Relaxed structures from a DFT study of these cases:
- an O vacancy with added Se near the interface of amorphous SiO2 on amorphous InGaZnO4 (model 2)
- an O vacancy near the interface of amorphous SiO2 on amorphous InGaZnO4 (model 2)

They can include metastable forms and reference structures, such as a clean host or a free molecule. Learned potentials proposed many of the starting structures, and made any amorphous part.

A periodic cell (Ga20In20O149SeSi35Zn20, charge +1, net moment 1 μB), relaxed in r2SCAN:
245
Lattice="11 0 0 0 11 0 0 0 26.7144" pbc="T T T"
In 10.979 9.039 0.036
In 8.414 5.821 0.095
Zn 9.013 1.168 0.22
O 6.979 1.484 0.155
O 3.518 9.035 0.162
Zn 10.728 3.52 0.597
O 7.229 3.987 0.551
O 6.71 6.926 0.747
Zn 5.877 0.189 0.93
O 6.772 9.498 0.893
O 9.727 10.545 0.971
Ga 2.537 10.509 1.089
Zn 2.652 7.55 1.229
O 9.716 7.799 1.259
Zn 2.357 2.542 1.71
O 3.95 6.228 1.684
O 4.221 0.057 1.767
O 9.55 2.413 1.79
O 1.424 9.174 1.804
O 1.029 4.078 2
O 1.615 0.841 2.142
O 9.091 5.334 2.086
In 8.476 9.226 2.232
Zn 10.714 6.569 2.32
Zn 10.56 0.715 2.42
In 7.896 3.447 2.562
In 5.715 6.66 2.577
O 1.484 6.834 2.949
O 3.489 3.298 3.014
In 2.828 5.234 3.168
O 6.609 2.007 3.343
O 7.463 7.648 3.445
Ga 4.567 10.262 3.426
O 8.944 10.8 3.519
O 6.756 5.077 3.636
Ga 1.63 8.6 3.615
O 3.538 8.754 3.69
O 6.362 10.182 3.747
In 0.054 3.588 3.759
Ga 8.496 5.999 3.808
Zn 4.831 2.389 4.003
Zn 1.924 0.824 4.213
O 0.167 1.627 4.248
Ga 7.371 0.658 4.375
O 9.147 4.07 4.37
O 4.441 6.253 4.411
O 10.059 6.778 4.394
O 3.859 0.623 4.453
O 0.924 10.012 4.612
Zn 10.094 0.086 5.127
O 1.54 4.636 5.066
Zn 6.886 8.686 5.101
Ga 5.744 5.156 5.316
Ga 3.728 7.719 5.429
O 1.803 7.789 5.542
O 8.617 1.314 5.62
O 4.596 3.638 5.606
In 0.274 6.346 6.036
O 5.022 9.02 5.961
Ga 2.777 3.601 6.094
O 6.664 6.757 6.134
O 8.303 9.572 6.105
O 6.155 0.981 6.203
O 2.402 1.778 6.28
In 9.005 3.215 6.343
O 7.062 4.249 6.394
Ga 1.105 9.475 6.45
In 4.284 0.101 6.474
O 10.973 10.943 6.925
O 9.588 5.291 7.009
O 3.97 6.674 7.018
Zn 6.112 2.713 7.191
Zn 7.811 0.38 7.25
O 10.876 2.947 7.3
Ga 7.785 5.814 7.284
O 2.687 9.92 7.262
Ga 0.912 1.442 7.379
Zn 5.556 7.749 7.47
O 10.906 8.336 7.482
Ga 9.096 8.885 7.569
O 2.776 4.097 7.863
O 8.016 2.261 8.106
O 1.068 6.113 8.174
Ga 2.964 5.923 8.326
O 8.372 7.381 8.341
Zn 10.985 4.497 8.385
O 4.453 0.645 8.565
O 8.343 10.132 8.782
Zn 3.331 2.505 8.856
O 5.414 3.122 8.946
O 7.156 5.349 9.036
O 5.418 8.724 9.044
O 1.674 1.398 9.068
In 3.566 9.747 9.143
Ga 0.677 7.817 9.235
O 2.574 7.79 9.556
Ga 8.606 2.709 9.764
O 4.138 5.748 9.796
Ga 8.691 6.207 9.8
O 9.51 4.419 9.914
Ga 5.66 4.685 9.884
Zn 9.786 10.656 9.996
O 9.994 1.567 10.133
O 0.35 9.503 10.14
In 5.374 1.42 10.332
In 6.998 9.012 10.304
O 10.468 6.924 10.397
Ga 0.731 2.031 10.49
O 1.226 3.83 10.689
O 3.763 2.643 10.837
O 3.444 10.597 11.025
O 7.384 2.202 11.111
Ga 3.75 7.117 11.085
Zn 10.877 5.07 11.214
O 7.947 7.194 11.181
O 6.059 10.696 11.296
O 8.667 9.852 11.518
Ga 2.849 3.94 11.653
O 5.991 4.792 11.709
In 1.548 10.152 11.72
O 5.357 7.917 11.811
O 0.908 1.159 12.09
O 3.143 5.705 12.266
In 9.614 8.145 12.258
O 2.762 8.295 12.265
In 7.566 0.444 12.513
Zn 6.924 3.426 12.699
In 4.415 9.71 12.697
In 6.715 6.458 12.78
Zn 1.792 7.046 13.293
O 0.297 9.073 13.271
O 2.623 3.439 13.414
Se 10.755 5.887 13.358
O 6.207 1.88 13.571
O 7.971 4.739 13.727
O 8.146 7.695 13.826
O 2.422 10.503 13.77
O 8.973 0.67 13.904
In 0.971 2.134 13.898
O 10.248 3.376 13.852
O 5.649 10.489 14.137
In 3.59 5.018 14.309
O 5.311 6.299 14.408
Si 1.139 9.854 14.483
Si 5.625 0.972 14.803
Si 9.041 4.025 14.756
O 0.183 0.06 15.031
O 2.357 6.475 15.184
Si 9.542 10.978 15.214
O 4.158 1.492 15.262
Si 8.192 8.115 15.401
O 9.057 9.464 15.437
O 8.113 2.966 15.536
O 1.675 2.492 15.733
Si 5.337 7.27 15.745
O 4.089 8.305 15.705
O 1.464 8.859 15.701
O 6.637 8.185 15.855
O 9.779 4.851 15.964
O 6.569 1.016 16.134
Si 2.597 7.791 16.123
Si 3.186 2.392 16.174
O 3.942 3.948 16.181
O 8.858 7.142 16.477
O 9.19 0.785 16.558
Si 7.921 1.781 16.607
O 5.141 6.2 16.948
Si 9.345 5.794 17.206
Si 4.666 4.746 17.468
O 3.163 1.946 17.707
O 2.56 7.586 17.699
O 5.888 3.863 17.962
O 7.925 2.372 18.104
O 8.177 5.067 18.05
O 10.511 6.193 18.244
O 0.738 0.795 18.436
Si 7.369 3.792 18.623
O 3.602 4.894 18.642
Si 2.002 1.789 18.82
O 1.382 3.213 19.268
Si 2.57 7.956 19.277
O 9.86 9.784 19.289
O 2.99 9.487 19.542
Si 10.838 0.07 19.595
Si 10.844 6.573 19.793
O 1.115 7.561 19.829
O 2.87 1.119 20.013
O 3.635 7.061 20.077
O 7.367 3.806 20.228
Si 3.79 5.466 20.163
O 9.898 1.157 20.366
O 9.675 7.45 20.509
O 0.134 5.169 20.567
Si 9.27 9.015 20.642
Si 2.537 10.649 20.588
Si 1.259 4 20.683
O 5.269 5.235 20.686
O 0.939 10.542 20.672
O 2.667 4.728 21.047
O 7.673 9.084 20.978
Si 6.461 4.444 21.412
Si 9.364 0.623 21.813
O 0.984 2.861 21.795
O 7.742 0.575 21.91
O 9.794 10.012 21.867
O 3.156 10.549 22.045
Si 7.208 10.048 22.232
O 5.791 3.261 22.273
O 7.291 5.482 22.294
O 5.616 9.913 22.321
O 10.017 1.546 22.961
Si 4.384 10.636 23.064
Si 0.449 2.276 23.194
O 9.593 5.007 23.409
O 8.778 7.427 23.365
O 4.876 1.114 23.473
Si 8.234 5.9 23.537
Si 5.275 2.656 23.655
O 7.806 9.759 23.721
O 1.373 1.228 24.036
O 3.915 3.385 24.211
O 0.461 3.498 24.235
O 0.919 6.024 24.278
Si 8.846 8.693 24.375
O 3.874 9.919 24.407
Si 10.758 4.91 24.498
O 6.441 2.885 24.77
O 3.197 7.347 24.813
O 10.291 9.192 24.818
O 7.546 5.664 24.95
Si 2.028 6.382 25.398
O 5.567 8.307 25.447
Si 3.987 8.65 25.383
Si 1.197 1.267 25.659
Si 3.438 3.541 25.742
O 8.15 8.213 25.792
O 2.713 4.969 25.943
O 10.228 4.923 26.052
O 10.779 1.835 26.197
O 2.369 2.362 26.273
O 1.524 10.803 26.256
Si 6.355 2.949 26.389
Si 6.724 8.263 26.54
O 1.276 7.161 26.601
O 4.743 3.204 26.695

A periodic cell (Ga20In20O149SeSi35Zn20, charge +1, net moment 1 μB), relaxed in r2SCAN:
245
Lattice="11 0 0 0 11 0 0 0 26.7144" pbc="T T T"
O 4.772 3.175 0.031
In 0.023 9.037 0.005
In 8.47 5.854 0.104
O 3.533 9.053 0.093
Zn 9.055 1.182 0.232
O 7.037 1.505 0.205
Zn 10.778 3.526 0.602
O 7.25 4.023 0.594
O 6.712 6.938 0.725
Zn 5.924 0.193 0.926
O 6.829 9.511 0.872
O 9.783 10.549 0.954
Ga 2.575 10.511 1.069
Zn 2.705 7.569 1.212
O 9.756 7.801 1.231
O 4.264 0.042 1.747
Zn 2.39 2.55 1.736
O 4.001 6.255 1.701
O 9.599 2.435 1.797
O 1.484 9.17 1.794
O 1.073 4.091 2.003
O 1.667 0.839 2.134
O 9.14 5.363 2.093
In 8.528 9.248 2.212
Zn 10.768 6.6 2.317
Zn 10.62 0.731 2.406
In 7.955 3.484 2.577
In 5.768 6.685 2.589
O 1.532 6.853 2.948
O 3.511 3.309 3.051
In 2.873 5.259 3.169
O 6.661 2.042 3.329
O 7.52 7.677 3.427
Ga 4.623 10.271 3.413
O 8.991 10.836 3.488
Ga 1.71 8.613 3.613
O 6.815 5.117 3.668
O 3.616 8.756 3.689
O 6.42 10.213 3.739
In 0.104 3.612 3.773
Ga 8.557 6.04 3.82
Zn 4.893 2.41 4.004
Zn 1.99 0.855 4.213
O 0.217 1.646 4.223
O 3.935 0.632 4.449
Ga 7.431 0.697 4.357
O 9.205 4.138 4.388
O 10.12 6.825 4.402
O 4.487 6.272 4.455
O 0.995 10.033 4.592
O 1.596 4.69 5.042
Zn 10.127 0.113 5.092
Zn 6.949 8.713 5.09
Ga 5.811 5.2 5.345
Ga 3.792 7.732 5.473
O 1.883 7.817 5.548
O 8.682 1.409 5.574
O 4.686 3.657 5.594
Ga 2.852 3.643 6.021
In 0.332 6.385 6.046
O 5.088 9.04 5.962
O 8.387 9.627 6.037
O 6.726 6.842 6.149
O 6.227 1.032 6.199
O 2.411 1.842 6.161
In 9.031 3.324 6.359
Ga 1.171 9.53 6.429
In 4.391 0.087 6.456
O 7.088 4.343 6.49
O 0.016 0 6.874
O 9.587 5.431 7.082
O 4.062 6.724 7.126
Zn 7.913 0.488 7.204
Ga 0.906 1.557 7.246
Zn 6.164 2.751 7.242
O 10.936 3.112 7.242
O 2.76 9.944 7.242
Ga 7.79 5.928 7.366
Zn 5.625 7.836 7.525
O 10.967 8.385 7.451
Ga 9.182 8.963 7.504
O 2.941 4.101 7.795
O 8.081 2.34 8.076
O 1.161 6.16 8.122
Ga 3.011 5.886 8.34
O 8.335 7.591 8.42
O 4.511 0.717 8.531
Zn 10.953 4.613 8.473
Zn 3.402 2.455 8.706
O 8.512 10.287 8.688
O 1.705 1.437 8.898
O 5.48 8.91 9.042
O 5.639 3.133 9.074
O 7.019 5.662 9.114
Ga 0.707 7.871 9.222
In 3.557 9.844 9.154
O 2.627 7.845 9.599
Ga 8.618 2.766 9.762
O 9.374 4.523 9.948
Ga 8.665 6.386 9.903
Zn 10.028 10.75 9.874
O 10.068 1.676 9.979
Ga 5.682 4.721 9.959
O 3.926 5.537 10.047
In 7.225 9.182 10.085
O 0.586 9.617 10.05
O 10.484 6.923 10.248
Ga 0.808 2.186 10.28
In 5.3 1.437 10.428
O 1.156 4.035 10.42
O 3.656 2.694 10.653
O 3.52 10.771 11.025
O 7.499 2.212 11.173
Zn 10.828 5.187 11.222
Ga 3.442 7.258 11.199
Ga 2.877 4.245 11.268
O 7.879 7.413 11.287
O 6.197 10.701 11.302
O 8.871 10.002 11.383
O 0.991 1.326 11.844
O 6.073 4.767 11.793
O 5.126 7.842 11.774
In 1.556 10.35 11.794
O 2.549 6.014 12.255
O 2.692 8.652 12.436
In 7.778 0.497 12.474
In 4.588 9.745 12.522
In 9.291 8.408 12.706
Zn 7.109 3.433 12.766
In 6.439 6.553 12.751
O 2.817 3.583 12.981
Se 10.438 5.969 13.358
Zn 1.468 7.45 13.364
O 0.226 9.15 13.422
O 6.34 1.777 13.529
In 1.324 2.236 13.69
O 8.327 4.342 13.943
O 1.772 0.153 14.001
O 10.341 2.644 13.971
O 7.909 7.337 14.024
O 8.412 10.26 14.018
O 5.284 10.513 14.229
In 3.13 5.088 14.321
O 5.049 6.27 14.446
Si 5.413 1.045 14.681
Si 0.776 10.11 14.692
O 3.943 1.731 14.859
Si 9.348 3.471 14.911
O 2.08 6.708 15.137
O 1.979 3.429 15.364
O 10.55 10.835 15.43
Si 9.051 10.238 15.514
O 8.382 2.457 15.745
Si 8.029 7.512 15.655
Si 5.144 7.217 15.807
O 3.997 8.347 15.76
O 1.495 9.162 15.764
O 9.136 8.66 15.9
Si 3.241 2.652 15.991
O 10.116 4.4 16.037
O 6.534 7.972 16.048
O 6.078 1.265 16.145
Si 2.471 7.953 16.136
O 4.304 3.89 16.223
O 8.425 6.246 16.546
O 8.272 0.002 16.678
Si 7.578 1.456 16.713
O 4.854 6.252 17.065
O 2.776 1.824 17.262
Si 9.534 5.29 17.263
Si 4.889 4.712 17.507
O 2.364 7.643 17.691
O 6.368 4.25 17.847
O 10.56 6.195 18.143
O 7.567 1.989 18.233
O 0.585 0.718 18.331
O 8.875 4.305 18.351
Si 1.888 1.689 18.597
Si 7.524 3.529 18.725
O 3.905 4.464 18.743
O 1.355 3.107 19.166
Si 2.548 7.84 19.284
O 9.872 9.685 19.285
O 2.915 0.983 19.628
Si 10.81 10.997 19.571
Si 10.837 6.48 19.739
O 3.05 9.319 19.678
O 3.65 6.831 19.853
O 1.125 7.437 19.913
Si 3.833 5.27 20.161
O 7.274 3.629 20.297
O 9.873 1.078 20.351
O 0.086 5.039 20.465
O 9.655 7.347 20.455
Si 2.593 10.648 20.484
Si 1.219 3.879 20.593
Si 9.274 8.917 20.632
O 0.992 10.564 20.605
O 5.228 5.18 20.911
O 2.614 4.614 20.974
O 7.681 9.007 20.979
Si 6.444 4.318 21.497
O 0.969 2.743 21.719
Si 9.379 0.536 21.808
O 9.828 9.926 21.84
O 7.759 0.502 21.9
O 3.248 10.841 21.924
Si 7.205 9.985 22.217
O 5.799 3.104 22.334
O 7.335 5.337 22.336
O 5.609 9.887 22.285
O 10.042 1.458 22.952
Si 4.387 10.629 23.031
Si 0.47 2.21 23.157
O 8.776 7.377 23.339
O 9.656 4.989 23.398
Si 8.275 5.838 23.545
O 4.953 1 23.677
Si 5.311 2.567 23.746
O 7.813 9.702 23.702
O 1.399 1.188 24.029
O 0.5 3.455 24.172
O 3.752 9.762 24.224
O 3.945 3.316 24.255
O 0.991 5.972 24.284
Si 8.863 8.643 24.35
Si 10.816 4.869 24.485
O 6.481 2.889 24.828
O 10.312 9.138 24.788
O 3.292 7.237 24.853
O 7.609 5.62 24.97
Si 4.003 8.62 25.326
Si 2.079 6.326 25.423
O 5.606 8.396 25.41
Si 1.215 1.25 25.651
Si 3.469 3.492 25.782
O 8.174 8.178 25.776
O 2.731 4.909 25.995
O 10.276 4.896 26.036
O 10.806 1.841 26.186
O 2.4 2.312 26.289
O 1.525 10.782 26.251
Si 6.394 2.963 26.445
Si 6.747 8.276 26.52
O 1.323 7.142 26.599

A periodic cell (Ga20In20O149SeSi35Zn20, charge +2), relaxed in r2SCAN:
245
Lattice="11 0 0 0 11 0 0 0 26.7144" pbc="T T T"
O 4.759 3.183 0.035
In 8.475 5.888 0.12
O 3.515 9.047 0.085
Zn 9.048 1.183 0.225
O 7.037 1.528 0.231
Zn 10.776 3.531 0.576
O 7.235 4.045 0.611
O 6.686 6.947 0.719
Zn 5.901 0.205 0.891
O 6.785 9.515 0.874
Ga 2.556 10.502 1.048
O 9.757 10.545 0.955
Zn 2.687 7.56 1.19
O 9.728 7.788 1.216
O 4.243 0.045 1.723
Zn 2.39 2.534 1.704
O 3.962 6.237 1.697
O 9.621 2.448 1.83
O 1.464 9.16 1.78
O 1.08 4.087 1.979
O 1.645 0.829 2.123
O 9.135 5.359 2.103
In 8.491 9.235 2.19
Zn 10.741 6.601 2.313
Zn 10.605 0.703 2.393
In 7.934 3.473 2.565
In 5.736 6.665 2.565
O 1.493 6.84 2.96
O 3.46 3.28 3.079
In 2.824 5.235 3.146
O 6.645 2.032 3.331
O 7.484 7.663 3.415
Ga 4.598 10.249 3.373
O 8.964 10.802 3.49
O 6.787 5.102 3.646
Ga 1.681 8.602 3.59
In 0.051 3.566 3.695
O 3.583 8.74 3.685
O 6.386 10.191 3.733
Ga 8.527 6.035 3.811
Zn 4.871 2.388 3.978
Zn 1.971 0.833 4.18
O 0.208 1.625 4.241
Ga 7.404 0.672 4.343
O 3.905 0.612 4.412
O 9.188 4.126 4.382
O 4.448 6.239 4.45
O 10.064 6.846 4.418
O 0.969 10.005 4.586
O 1.541 4.654 5.04
Zn 10.118 0.091 5.071
Zn 6.916 8.695 5.068
Ga 5.786 5.169 5.311
Ga 3.754 7.701 5.457
O 8.664 1.367 5.564
O 4.663 3.626 5.603
O 1.844 7.779 5.56
Ga 2.817 3.616 5.998
In 0.301 6.339 6.01
O 5.054 9 5.953
O 6.702 6.808 6.13
O 8.32 9.598 6.077
O 6.205 0.987 6.162
O 2.415 1.806 6.188
In 9.018 3.273 6.327
In 4.355 0.051 6.397
O 7.087 4.306 6.434
Ga 1.139 9.48 6.418
O 10.982 10.949 6.869
Zn 6.121 2.723 7.14
O 9.585 5.379 7.069
O 4.014 6.702 7.132
Zn 7.882 0.438 7.182
Ga 0.897 1.489 7.235
O 2.725 9.918 7.215
O 10.884 3.014 7.276
Ga 7.786 5.882 7.306
Zn 5.607 7.788 7.49
O 10.948 8.365 7.496
Ga 9.171 8.939 7.509
O 2.846 4.088 7.782
O 8.059 2.292 8.06
O 1.085 6.151 8.19
Ga 2.941 5.873 8.325
Zn 10.982 4.541 8.414
O 8.361 7.531 8.422
O 4.462 0.669 8.456
Zn 3.35 2.429 8.678
O 8.499 10.249 8.716
O 1.651 1.402 8.919
O 5.566 3.112 8.954
O 6.987 5.606 9.043
O 5.482 8.854 9.015
In 3.562 9.77 9.093
Ga 0.664 7.856 9.261
O 2.588 7.828 9.589
Ga 8.572 2.737 9.733
Ga 5.606 4.699 9.833
O 9.369 4.496 9.916
Ga 8.628 6.291 9.852
Zn 9.982 10.708 9.916
O 3.858 5.507 10.044
In 7.224 9.106 10.066
O 0.549 9.604 10.1
O 9.984 1.638 10.152
In 5.296 1.327 10.28
Ga 0.745 2.166 10.285
O 1.16 4.004 10.372
O 10.438 6.986 10.441
O 3.729 2.672 10.628
O 3.571 10.763 10.943
O 7.374 2.17 11.089
Ga 2.868 4.185 11.219
Zn 10.825 5.117 11.18
Ga 3.392 7.23 11.188
O 7.847 7.294 11.235
O 6.229 10.639 11.246
O 8.87 9.869 11.446
O 6.034 4.832 11.691
O 5.099 7.799 11.717
In 1.612 10.41 11.734
O 1.098 1.403 11.865
O 2.408 6.042 12.258
In 7.801 0.482 12.397
O 2.714 8.686 12.37
Zn 6.332 3.232 12.488
In 9.472 8.113 12.451
In 4.619 9.722 12.452
In 6.449 6.597 12.726
O 2.957 3.585 12.947
O 6.165 1.689 13.424
Se 10.477 5.63 13.409
Zn 1.592 7.538 13.437
O 0.194 8.964 13.472
In 1.591 2.166 13.759
O 1.772 0.023 13.883
O 9.058 4.635 13.984
O 7.969 7.449 13.959
O 5.252 10.396 14.217
O 8.27 10.736 14.183
O 10.662 2.549 14.298
In 3.099 5.147 14.266
O 5.046 6.203 14.325
Si 5.398 0.921 14.668
Si 0.772 10.024 14.656
O 3.921 1.596 14.926
Si 9.684 3.503 15.094
O 2.056 6.735 15.163
O 2.315 3.571 15.421
O 10.602 10.8 15.383
O 8.318 2.785 15.617
Si 8.083 7.569 15.611
Si 9.03 10.477 15.561
O 4.051 8.273 15.749
Si 5.099 7.051 15.758
O 1.574 9.183 15.752
O 6.224 1.179 16.02
O 8.878 8.911 15.961
Si 3.395 2.588 16.115
O 6.549 7.589 16.113
Si 2.51 7.961 16.18
O 10.405 4.355 16.284
O 8.815 6.353 16.355
Si 7.623 1.704 16.635
O 4.691 3.425 16.583
O 8.556 0.402 16.791
O 4.48 5.993 16.807
O 2.595 1.762 17.206
Si 9.726 5.413 17.32
Si 4.894 4.653 17.61
O 2.376 7.74 17.743
O 6.419 4.797 18.038
O 7.404 2.366 18.079
O 10.704 6.326 18.221
O 0.497 0.738 18.361
O 8.915 4.537 18.394
Si 1.804 1.697 18.605
Si 7.523 3.834 18.744
O 3.917 4.411 18.846
O 1.326 3.134 19.179
Si 2.588 7.878 19.344
O 9.833 9.687 19.331
Si 10.762 0.004 19.609
O 2.866 1.004 19.61
Si 10.896 6.538 19.84
O 3.698 6.827 19.82
O 3.095 9.347 19.761
O 1.198 7.469 20.041
Si 3.821 5.279 20.225
O 7.298 3.747 20.319
O 9.829 1.089 20.386
O 0.072 5.065 20.512
O 9.691 7.375 20.539
Si 2.574 10.689 20.509
Si 1.197 3.896 20.616
O 0.972 10.57 20.613
Si 9.258 8.931 20.69
O 2.574 4.655 21.015
O 5.18 5.192 21.03
O 7.662 9.002 21.018
Si 6.442 4.357 21.546
O 0.942 2.745 21.726
Si 9.334 0.558 21.844
O 7.715 0.51 21.924
O 9.802 9.954 21.889
O 3.226 10.937 21.945
Si 7.162 9.993 22.235
O 5.857 3.087 22.347
O 5.564 9.895 22.282
O 7.305 5.395 22.385
O 9.997 1.49 22.981
Si 4.363 10.658 23.04
Si 0.439 2.221 23.164
O 9.631 4.997 23.41
O 8.788 7.402 23.371
Si 8.269 5.871 23.576
O 4.97 1.001 23.712
O 7.761 9.714 23.724
Si 5.333 2.569 23.754
O 1.37 1.191 24.025
O 3.96 3.322 24.247
O 0.485 3.463 24.184
O 3.718 9.78 24.223
O 0.972 5.982 24.269
Si 8.838 8.679 24.365
Si 10.8 4.879 24.485
O 6.491 2.905 24.846
O 3.273 7.244 24.837
O 10.28 9.199 24.797
O 7.605 5.652 25.002
Si 3.98 8.627 25.31
Si 2.063 6.328 25.405
O 5.583 8.403 25.395
Si 1.2 1.251 25.644
Si 3.464 3.497 25.767
O 8.156 8.21 25.793
O 2.717 4.91 25.976
O 10.27 4.913 26.041
O 10.795 1.84 26.197
O 1.505 10.782 26.243
O 2.394 2.311 26.277
Si 6.386 2.983 26.457
Si 6.715 8.283 26.511
O 1.304 7.141 26.586
In 0.005 9.034 26.71

A periodic cell (Ga20In20O149SeSi35Zn20, charge +2), relaxed in r2SCAN:
245
Lattice="11 0 0 0 11 0 0 0 26.7144" pbc="T T T"
O 4.753 3.208 -0.001
In 10.991 9.021 0.026
In 8.442 5.88 0.145
O 3.507 9.02 0.133
Zn 9.043 1.161 0.225
O 7.015 1.519 0.173
Zn 10.755 3.528 0.574
O 7.235 4.02 0.592
O 6.68 6.95 0.76
Zn 5.897 0.23 0.927
O 6.748 9.514 0.913
O 9.736 10.524 0.974
Ga 2.552 10.481 1.07
Zn 2.674 7.519 1.211
O 9.713 7.762 1.241
Zn 2.386 2.501 1.706
O 3.947 6.194 1.72
O 4.243 0.018 1.761
O 9.612 2.416 1.838
O 1.457 9.137 1.808
O 1.07 4.044 1.984
O 1.638 0.801 2.144
O 9.12 5.317 2.118
In 8.461 9.192 2.213
Zn 10.589 0.655 2.416
Zn 10.713 6.574 2.352
In 7.906 3.422 2.562
In 5.717 6.628 2.601
O 1.481 6.796 2.978
O 3.459 3.226 3.092
In 2.81 5.18 3.165
O 6.636 1.949 3.323
O 7.477 7.604 3.445
Ga 4.601 10.191 3.398
O 8.957 10.74 3.517
O 6.767 5.035 3.645
Ga 1.691 8.551 3.61
In 0.015 3.481 3.674
O 3.592 8.676 3.719
Ga 8.509 5.964 3.831
O 6.385 10.121 3.786
Zn 4.862 2.312 3.99
Zn 1.957 0.753 4.205
O 0.189 1.546 4.261
O 3.899 0.543 4.447
Ga 7.395 0.612 4.378
O 9.162 4.035 4.385
O 10.052 6.769 4.441
O 4.441 6.165 4.474
O 0.991 9.926 4.635
O 1.528 4.555 5.039
Zn 6.939 8.628 5.12
Zn 10.106 10.984 5.104
Ga 5.785 5.082 5.326
Ga 3.764 7.624 5.495
O 8.655 1.265 5.612
O 4.648 3.545 5.621
O 1.845 7.685 5.604
Ga 2.796 3.489 5.98
In 0.31 6.229 6.012
O 5.066 8.91 6.005
O 6.723 6.715 6.119
O 8.35 9.519 6.143
O 6.195 0.919 6.195
O 2.403 1.681 6.241
In 9.037 3.162 6.35
O 7.107 4.211 6.424
In 4.358 10.969 6.438
Ga 1.163 9.376 6.473
O 10.959 10.817 6.892
O 9.666 5.211 7.033
Zn 7.855 0.331 7.237
Zn 6.129 2.658 7.187
O 4.026 6.601 7.154
Ga 0.883 1.335 7.296
O 10.875 2.85 7.337
Ga 7.873 5.797 7.252
O 2.744 9.84 7.273
Zn 5.647 7.662 7.519
O 0.004 8.312 7.622
Ga 9.206 8.878 7.594
O 2.747 3.946 7.769
O 8.024 2.197 8.111
Ga 2.969 5.706 8.304
O 1.129 6.063 8.263
O 8.519 7.333 8.324
Zn 0.133 4.374 8.431
O 4.507 0.593 8.529
Zn 3.294 2.283 8.659
O 8.419 10.111 8.808
O 5.435 3.115 8.942
O 1.629 1.154 8.979
O 7.016 5.537 8.97
O 5.474 8.715 9.048
In 3.623 9.718 9.154
Ga 0.682 7.699 9.333
Ga 8.582 2.675 9.771
Ga 5.652 4.694 9.827
Ga 8.623 6.195 9.82
O 2.54 7.897 9.779
O 9.364 4.418 9.928
O 3.875 5.478 9.984
Zn 9.797 10.709 10.068
O 10.017 1.601 10.195
In 5.32 1.43 10.336
In 7.055 9.088 10.27
Ga 0.824 2 10.375
O 1.225 3.838 10.351
O 0.146 9.308 10.45
O 10.487 6.79 10.548
O 3.536 2.477 10.621
O 7.32 2.226 11.1
O 3.491 10.562 11.063
Ga 2.97 4.124 11.246
Zn 10.803 4.916 11.178
O 7.931 7.276 11.162
Ga 3.547 7.149 11.255
O 6.076 10.709 11.332
O 5.962 4.85 11.627
O 8.647 9.923 11.569
In 1.601 10.067 11.73
O 5.273 7.828 11.814
O 1.043 1.122 11.961
In 9.714 8.213 12.112
O 2.614 5.809 12.245
In 7.617 0.555 12.491
O 2.785 8.395 12.535
Zn 6.703 3.468 12.704
In 4.556 9.666 12.683
In 6.711 6.489 12.777
O 3.455 3.42 12.96
Se 0.345 4.781 13.396
O 0.347 8.915 13.447
In 2.188 1.834 13.487
Zn 1.535 7.217 13.504
O 6.183 1.873 13.569
O 7.76 4.83 13.715
O 8.576 7.482 13.777
O 2.276 10.711 13.839
O 8.988 0.93 13.874
O 10.091 3.626 14.017
O 5.556 10.515 14.238
In 3.298 4.98 14.265
O 5.093 6.178 14.268
Si 1.067 9.915 14.598
Si 5.594 1.017 14.827
Si 8.82 4.27 14.824
Si 9.435 0.118 15.164
O 4.083 1.557 15.194
O 1.952 2.984 15.185
Si 8.242 8.146 15.24
O 8.754 9.654 15.177
O 0.052 10.996 15.167
O 2.236 6.533 15.256
O 6.625 8.012 15.276
O 8.004 3.151 15.621
Si 5.306 7.166 15.559
O 4.119 8.258 15.676
O 1.582 8.988 15.796
O 9.529 5.251 15.898
Si 3.206 2.593 16.099
O 6.46 1.189 16.193
O 4.051 4.03 16.213
Si 2.635 7.834 16.184
O 9.056 0.868 16.535
O 8.729 7.495 16.636
Si 7.849 1.918 16.651
O 5.312 6.23 16.881
Si 9.211 6.075 17.259
O 2.822 1.998 17.498
Si 4.749 4.843 17.488
O 2.649 7.638 17.758
O 7.963 2.504 18.146
O 5.899 3.923 18.071
O 8.118 5.241 18.108
O 10.454 6.351 18.245
O 0.575 0.848 18.421
O 3.636 5.035 18.614
Si 7.397 3.913 18.694
Si 1.834 1.842 18.758
O 1.278 3.276 19.238
Si 2.585 8.011 19.339
O 9.806 9.812 19.332
Si 10.756 0.113 19.627
O 3.001 9.541 19.604
Si 10.826 6.656 19.807
O 1.104 7.635 19.83
O 2.821 1.184 19.855
Si 3.781 5.506 20.179
O 3.612 7.103 20.174
O 7.419 3.906 20.295
O 9.823 1.196 20.406
O 0.113 5.237 20.549
O 9.665 7.496 20.569
Si 2.519 10.761 20.563
Si 1.209 4.044 20.67
O 5.244 5.23 20.721
Si 9.235 9.051 20.694
O 0.921 10.639 20.665
O 2.643 4.725 21.002
O 7.641 9.109 21.024
Si 6.448 4.473 21.465
O 0.935 2.904 21.785
Si 9.315 0.659 21.859
O 9.772 10.055 21.904
O 7.695 0.602 21.962
O 3.166 10.796 22.013
O 5.805 3.241 22.286
O 5.568 9.934 22.326
Si 7.162 10.073 22.269
O 7.218 5.521 22.385
O 9.988 1.582 22.995
Si 4.358 10.69 23.072
Si 0.428 2.304 23.195
O 9.562 5.032 23.432
O 8.754 7.454 23.399
O 4.93 1.107 23.593
Si 8.208 5.931 23.59
Si 5.306 2.665 23.688
O 7.766 9.783 23.755
O 1.362 1.251 24.027
O 3.937 3.394 24.223
O 0.446 3.517 24.245
O 0.911 6.033 24.275
O 3.786 9.889 24.343
Si 8.819 8.725 24.4
Si 10.741 4.929 24.506
O 6.471 2.942 24.794
O 3.213 7.315 24.805
O 10.27 9.223 24.829
O 7.552 5.703 25.019
Si 3.972 8.648 25.346
Si 2.031 6.37 25.39
O 5.563 8.358 25.427
Si 1.203 1.264 25.651
Si 3.449 3.538 25.75
O 8.136 8.254 25.826
O 2.704 4.957 25.951
O 10.23 4.941 26.068
O 10.79 1.834 26.208
O 2.387 2.346 26.274
O 1.522 10.798 26.251
Si 6.376 2.986 26.411
Si 6.695 8.284 26.547
O 1.287 7.156 26.596
